Relaxed structures: P-3m1 TiSe2(0001) on P4/mmm MnIr(110)

6 cells of TiSe2(0001) on 5 of MnIr(110), with [11-20] along [001]; the film is strained by +4.7% and +1.5% in the plane and −1.5% along its normal. The learned potential PET-MAD placed the film on the substrate, for up to three pairs of terminations. DFT then relaxed up to 6 Å on each side of the interface, with the rest of the substrate held and the rest of the film rigid, and the same atoms of each slab alone.

The strained slab of P-3m1 TiSe2(0001) alone (24 Se and 12 Ti atoms), relaxed in r2SCAN+rVV10:
36
Lattice="3.5982 0 0 0 19.2923 0 0 0 22.4" pbc="T T F"
Se 1.815 1.413 6.66
Se 0.022 4.629 6.661
Se 1.816 7.844 6.661
Se 0.02 11.058 6.66
Se 1.818 14.273 6.66
Se 0.021 17.489 6.66
Ti 0.028 0.311 8.137
Ti 1.8 3.526 8.137
Ti 0.034 6.744 8.141
Ti 1.808 9.958 8.138
Ti 0.02 13.171 8.138
Ti 1.815 16.387 8.137
Se 0.02 2.469 9.615
Se 1.816 5.684 9.616
Se 0.021 8.9 9.616
Se 1.817 12.115 9.615
Se 0.02 15.331 9.614
Se 1.817 18.546 9.614
Se 1.82 1.378 12.672
Se 0.021 4.593 12.672
Se 1.82 7.809 12.672
Se 0.021 11.024 12.672
Se 1.82 14.239 12.672
Se 0.021 17.455 12.672
Ti 0.018 0.286 14.152
Ti 1.817 3.502 14.152
Ti 0.018 6.717 14.152
Ti 1.817 9.932 14.152
Ti 0.018 13.148 14.152
Ti 1.817 16.363 14.152
Se 0.021 2.426 15.627
Se 1.82 5.641 15.627
Se 0.021 8.857 15.627
Se 1.82 12.072 15.627
Se 0.021 15.287 15.627
Se 1.82 18.503 15.627
